Relaxed surfaces of Sn29La12Ni16Sb3Sr4 (Cmm2)

Miller indices refer to the conventional cell with roughly a = 9.1 Å, b = 9.1 Å, c = 36.7 Å. A slab's termination, or an adsorbate's site, needn't be the most stable one. Unless it was free, the lattice is the bulk crystal's, which may come from another functional.

A (001) slab with H added as an adsorbate (HLa12Ni16Sb3Sn29Sr4), relaxed in r2SCAN with the first 32 atoms held:
65
Lattice="6.4361 0 0 -0.0245 6.4361 0 0 0 50.5093" pbc="T T F"
Sb 4.824 1.606 6.654
Sb 1.588 4.83 6.654
Sr 1.606 1.612 7.432
Sr 4.806 4.824 7.432
Ni 4.817 1.613 9.102
Ni 1.595 4.823 9.102
Sn 0 0 10.264
Sn 3.218 0 10.301
Sn -0.012 3.218 10.301
Sn 3.206 3.218 10.29
Ni 1.596 1.602 11.545
Ni 4.816 4.834 11.545
La 4.82 1.609 12.86
La 1.591 4.827 12.86
Sn 1.605 1.611 14.022
Sn 4.807 4.825 14.022
Sn 3.218 0 15.743
Sn -0.012 3.218 15.743
La 0 0 16.896
La 3.206 3.218 16.891
Ni 3.218 0 18.225
Ni -0.012 3.218 18.225
Sn 1.603 1.61 19.435
Sn 4.808 4.827 19.435
Sn 4.821 1.609 19.456
Sn 1.591 4.827 19.456
Ni 0 0 20.664
Ni 3.206 3.218 20.666
La 3.218 0 22.007
La -0.012 3.218 22.007
Sn 0 0 23.146
Sn 3.206 3.218 23.147
Sn 4.82 1.608 24.865
Sn 1.591 4.828 24.864
La 1.601 1.608 26.001
La 4.808 4.825 26.001
Ni 4.817 1.602 27.347
Ni 1.586 4.822 27.347
Sn 3.203 3.214 28.554
Sn 6.419 3.213 28.575
Sn 3.189 6.431 28.575
Sn 6.41 6.432 28.556
Ni 1.601 1.606 29.795
Ni 4.805 4.824 29.794
La 4.816 1.601 31.119
La 1.586 4.819 31.12
Sn 1.593 1.598 32.274
Sn 4.803 4.818 32.274
Sn 6.419 3.211 33.999
Sn 3.193 6.433 33.996
La 6.408 6.428 35.119
La 3.199 3.213 35.16
Ni 0.002 3.202 36.468
Ni 3.192 6.408 36.465
Sn 1.602 1.585 37.682
Sn 4.813 1.6 37.707
Sn 4.816 4.813 37.677
Sn 1.581 4.821 37.751
Ni 6.419 0 38.867
Ni 3.198 3.212 38.896
Sr 3.33 0.081 40.508
Sr 6.319 3.099 40.507
Sb 3.084 3.312 41.349
Sn 0.128 6.285 41.348
H 5.318 1.102 41.833
